Relaxed structures from a DFT study of TaCl5 adsorbed on fluorinated monoclinic HfO2(-111), with 18.3 F per nm²

They can include metastable forms and reference structures, such as a clean host or a free molecule. Learned potentials proposed many of the starting structures, and made any amorphous part.

A slab (Cl5F48Hf36O48Ta), relaxed in r2SCAN+rVV10 with the first 48 atoms held:
138
Lattice="11.8704 0 0 -4.9449 11.0328 0 0 0 32" pbc="T T F"
F 9.338 1.95 5.002
F 3.736 5.632 5
F -1.868 9.308 5
F 0.893 5.012 5.549
F 6.496 1.331 5.55
F 7.156 8.689 5.55
F 2.478 2.905 5.79
F 8.741 6.584 5.793
F 3.136 10.257 5.793
F -0.059 2.375 5.91
F 6.208 6.051 5.912
F 0.603 9.726 5.913
F 7.902 3.656 6.112
F 2.297 7.333 6.113
F -3.308 11.009 6.113
F 10.588 0.273 6.436
F 4.982 3.952 6.436
F -0.624 7.63 6.437
O 4.238 0.622 6.831
Hf 9.644 2.478 6.787
O -1.368 4.301 6.831
Hf 4.039 6.155 6.787
O 4.898 7.978 6.832
Hf -1.566 9.832 6.787
Hf 6.326 0.195 7.047
Hf 0.721 3.875 7.045
Hf 6.986 7.552 7.046
Hf 3.796 2.488 7.232
Hf -1.809 6.166 7.234
Hf 4.457 9.844 7.234
F 8.348 0.873 7.5
F 2.743 4.551 7.499
F -2.862 8.229 7.502
Hf 0.484 0.349 7.714
Hf 6.749 4.027 7.713
Hf 1.143 7.705 7.713
F 1.806 2.053 7.871
O 5.873 2.157 7.941
F 8.072 5.729 7.873
O 0.267 5.835 7.941
F 2.467 9.407 7.875
O 6.533 9.512 7.942
O -0.677 2.062 8.205
O 5.588 5.74 8.205
O -0.017 9.419 8.206
O 8.494 3.226 8.455
O 2.889 6.904 8.455
O -2.716 10.583 8.455
O 3.8 2.921 9.214
O -1.793 6.599 9.156
O 4.474 10.292 9.167
O 6.601 0.246 9.516
O 0.99 3.815 9.489
O 7.29 7.55 9.466
O 0.22 0.257 9.816
O 6.492 3.932 9.816
O 0.855 7.629 9.796
Hf -0.067 5.628 10.065
Hf 6.152 9.321 10.085
Hf 5.464 2.018 10.162
O 4.893 7.755 10.174
O 4.194 0.439 10.27
Hf -0.277 2.308 10.298
O -1.4 4.088 10.253
Hf 5.966 5.985 10.266
Hf 0.388 9.687 10.293
Hf 8.544 3.475 10.499
Hf 2.913 7.136 10.492
Hf -2.676 10.828 10.501
O 9.637 1.69 10.568
O 4.06 5.355 10.566
O -1.558 9.036 10.581
Hf 8.352 0.117 10.725
Hf -2.843 7.469 10.682
Hf 2.744 3.82 10.835
O 8.006 5.538 11.027
O 2.41 9.218 10.957
O 1.754 1.817 11.075
O 1.674 5.589 11.14
O -3.969 9.236 11.331
O 7.259 1.949 11.398
O -1.199 6.458 11.601
O 5.08 10.156 11.625
O 4.472 2.923 11.775
O 0.497 10.089 12.329
O -0.223 2.697 12.372
O 5.98 6.206 12.377
O 3.521 7.578 12.467
O 8.9 3.744 12.644
O -2.307 10.967 12.6
F 0.76 7.598 12.743
F 0.104 0.048 12.926
O -3.166 7.303 12.876
O 3.06 10.978 12.892
O 2.311 3.562 13.002
Hf 7.777 5.49 13.104
Hf 2.18 9.071 13.076
Hf 1.504 1.68 13.167
F 0.159 5.119 13.334
F 6.466 3.768 13.363
Hf -1.062 7.015 13.495
F 6.222 8.658 13.466
F 5.636 1.372 13.561
Hf 7.709 1.965 13.645
Hf -3.553 9.321 13.598
Hf 5.077 10.64 13.602
O 9.731 1.546 13.759
Hf 4.327 3.376 13.819
Hf 4.8 7.003 13.872
O -1.519 8.897 13.924
Hf -1.272 3.369 13.966
Hf -0.621 10.716 13.983
O 3.846 5.294 14.137
F 3.341 1.619 14.27
F -2.186 5.469 14.332
F 3.909 9.119 14.398
F 2.402 7.213 14.604
F 0.223 2.042 14.715
F 6.676 6.074 14.708
F 1.096 9.615 14.688
F -3.229 10.95 14.785
Hf 1.746 5.274 14.859
F 8.686 3.333 15.023
F 0.082 6.721 15.147
F 8.065 8.384 15.24
F 7.514 0.992 15.27
F 6.013 10.461 15.272
F 5.31 3.098 15.443
F 2.608 3.604 15.478
F -0.047 4.24 15.487
F 4.758 7.296 15.928
F -0.64 10.918 15.865
Cl 2.105 5.875 17.221
Cl 2.968 9.048 17.415
Cl 5.268 5.198 17.831
Ta 4.335 7.287 17.957
Cl 6.198 8.455 18.364
Cl 3.568 7.058 20.067

A slab (Cl5F48Hf36O48Ta), relaxed in r2SCAN+rVV10 with the first 48 atoms held:
138
Lattice="11.8704 0 0 -4.9449 11.0328 0 0 0 32" pbc="T T F"
F 9.338 1.95 5.002
F 3.736 5.632 5
F -1.868 9.308 5
F 0.893 5.012 5.549
F 6.496 1.331 5.55
F 7.156 8.689 5.55
F 2.478 2.905 5.79
F 8.741 6.584 5.793
F 3.136 10.257 5.793
F -0.059 2.375 5.91
F 6.208 6.051 5.912
F 0.603 9.726 5.913
F 7.902 3.656 6.112
F 2.297 7.333 6.113
F -3.308 11.009 6.113
F 10.588 0.273 6.436
F 4.982 3.952 6.436
F -0.624 7.63 6.437
O 4.238 0.622 6.831
Hf 9.644 2.478 6.787
O -1.368 4.301 6.831
Hf 4.039 6.155 6.787
O 4.898 7.978 6.832
Hf -1.566 9.832 6.787
Hf 6.326 0.195 7.047
Hf 0.721 3.875 7.045
Hf 6.986 7.552 7.046
Hf 3.796 2.488 7.232
Hf -1.809 6.166 7.234
Hf 4.457 9.844 7.234
F 8.348 0.873 7.5
F 2.743 4.551 7.499
F -2.862 8.229 7.502
Hf 0.484 0.349 7.714
Hf 6.749 4.027 7.713
Hf 1.143 7.705 7.713
F 1.806 2.053 7.871
O 5.873 2.157 7.941
F 8.072 5.729 7.873
O 0.267 5.835 7.941
F 2.467 9.407 7.875
O 6.533 9.512 7.942
O -0.677 2.062 8.205
O 5.588 5.74 8.205
O -0.017 9.419 8.206
O 8.494 3.226 8.455
O 2.889 6.904 8.455
O -2.716 10.583 8.455
O 3.814 2.917 9.185
O -1.792 6.588 9.173
O 4.474 10.268 9.166
O 6.599 0.207 9.486
O 1.008 3.89 9.508
O 7.265 7.555 9.48
O 0.211 0.253 9.815
O 6.474 3.929 9.82
O 0.876 7.605 9.815
Hf 5.493 1.981 10.121
Hf -0.112 5.66 10.113
Hf 6.172 9.322 10.084
O 4.861 7.779 10.244
O 4.209 0.418 10.271
Hf -0.285 2.327 10.301
O -1.404 4.104 10.265
Hf 5.976 5.996 10.296
Hf 0.363 9.669 10.282
O 9.642 1.688 10.546
Hf 8.53 3.47 10.514
O 4.026 5.365 10.55
Hf 2.93 7.156 10.501
O -1.581 9.041 10.505
Hf -2.686 10.819 10.5
Hf 8.355 0.127 10.701
Hf 2.767 3.793 10.747
Hf -2.843 7.482 10.727
O 1.77 1.844 10.982
O 8.033 5.527 10.98
O 2.402 9.207 10.997
O 7.256 1.899 11.336
O -3.967 9.251 11.332
O 1.642 5.59 11.368
O 5.096 10.199 11.625
O 4.416 2.823 11.705
O -1.146 6.567 11.656
O -0.208 2.667 12.338
O 6.013 6.317 12.33
O 0.362 9.883 12.353
O 8.861 3.698 12.636
O 3.267 7.409 12.607
O -2.313 11.027 12.576
F 6.398 3.798 12.843
O 3.041 10.958 12.814
F 0.162 0.086 12.899
O 2.388 3.612 12.909
O -3.246 7.307 12.858
Hf 1.489 1.768 13.058
Hf 7.73 5.454 13.057
Hf 2.125 9.134 13.089
F 0.817 7.388 13.196
F 5.567 1.17 13.345
F 6.151 8.597 13.322
F -0.136 5.019 13.425
Hf 2.027 5.592 13.61
Hf 5.105 10.628 13.563
Hf 7.64 1.913 13.682
Hf 4.528 3.278 13.706
Hf -1.232 6.968 13.674
Hf -3.685 9.287 13.715
O 9.731 1.487 13.806
O 4.069 5.169 13.846
O -1.61 8.883 13.92
Hf -0.767 10.677 13.988
Hf -1.365 3.345 14.088
Hf 4.863 7.016 14.056
F 3.309 1.69 14.215
F -2.445 5.461 14.382
F 3.895 9.17 14.373
F 0.379 2.154 14.684
F 6.575 5.778 14.678
F 0.979 9.634 14.71
F 6.135 2.819 14.892
F 2.796 7.016 14.916
F -2.862 10.747 14.889
F 8.53 3.244 14.988
F 6.471 10.255 14.989
F 7.626 0.681 15.157
F 1.569 4.719 15.209
F 8.052 8.131 15.216
F -0.332 6.827 15.352
F 5.239 7.547 15.824
F 4.471 0.344 15.894
F -1.01 3.848 15.864
Cl 3.898 3.426 16.371
Cl 1.899 1.119 17.421
Cl 6.411 1.765 17.728
Ta 4.156 1.364 17.821
Cl -0.566 10.312 18.687
Cl 3.856 2.525 19.722
